Relaxed crystal structures

BaSn3I8 (R-3m), relaxed in r2SCAN+rVV10:
{"group": "R-3m", "cell": {"a": 4.615, "c": 84.063}, "sites": [["Ba", "3a", 0, 0, 0], ["Sn", "3b", 0, 0, 0.5], ["Sn", "6c", 0, 0, 0.4189], ["I", "6c", 0, 0, 0.0643], ["I", "6c", 0, 0, 0.1454], ["I", "6c", 0, 0, 0.2266], ["I", "6c", 0, 0, 0.3085]]}

Tl2BaI4 (I4/mmm), relaxed in r2SCAN+rVV10:
{"group": "I4/mmm", "cell": {"a": 8.354, "c": 8.198}, "sites": [["Ba", "2a", 0, 0, 0], ["Tl", "4c", 0, 0.5, 0], ["I", "8f", 0.25, 0.25, 0.25]]}

Ra3BaI8 (Pm-3m), relaxed in r2SCAN+rVV10:
{"group": "Pm-3m", "cell": {"a": 8.375}, "sites": [["Ba", "1a", 0, 0, 0], ["Ra", "3c", 0, 0.5, 0.5], ["I", "8g", 0.2477, 0.2477, 0.2477]]}

Cs4BaI6 (P4/mmm), relaxed in r2SCAN+rVV10:
{"group": "P4/mmm", "cell": {"a": 6.166, "c": 13.456}, "sites": [["Ba", "1a", 0, 0, 0], ["Cs", "2g", 0, 0, 0.3326], ["Cs", "2h", 0.5, 0.5, 0.3197], ["I", "4i", 0, 0.5, 0.1515], ["I", "2e", 0, 0.5, 0.5]]}

Cs4BaI6 (I4/mmm), relaxed in r2SCAN+rVV10:
{"group": "I4/mmm", "cell": {"a": 6.17, "c": 26.893}, "sites": [["Ba", "2a", 0, 0, 0], ["Cs", "4e", 0, 0, 0.1673], ["Cs", "4e", 0, 0, 0.3411], ["I", "8g", 0, 0.5, 0.0757], ["I", "4d", 0, 0.5, 0.25]]}

Cs4BaI6 (I4/mmm), relaxed in r2SCAN:
{"group": "I4/mmm", "cell": {"a": 6.261, "c": 27.233}, "sites": [["Ba", "2a", 0, 0, 0], ["Cs", "4e", 0, 0, 0.1681], ["Cs", "4e", 0, 0, 0.3422], ["I", "8g", 0, 0.5, 0.0756], ["I", "4d", 0, 0.5, 0.25]]}

Cs4BaI6 (C2/m), relaxed in r2SCAN+rVV10:
{"group": "C2/m", "cell": {"a": 9.599, "b": 15.495, "c": 9.143, "beta": 109.18}, "sites": [["Ba", "2a", 0, 0, 0], ["Cs", "4g", 0, 0.3448, 0], ["Cs", "4h", 0, 0.1836, 0.5], ["I", "4i", 0.7919, 0, 0.2422], ["I", "8j", 0.2257, 0.1576, 0.2262]]}

Cs4BaI6 (Immm), relaxed in r2SCAN+rVV10:
{"group": "Immm", "cell": {"a": 6.251, "b": 18.577, "c": 9.109}, "sites": [["Ba", "2a", 0, 0, 0], ["Cs", "4g", 0, 0.3517, 0], ["Cs", "4h", 0, 0.3175, 0.5], ["I", "4j", 0.5, 0, 0.2148], ["I", "8l", 0, 0.1581, 0.2351]]}
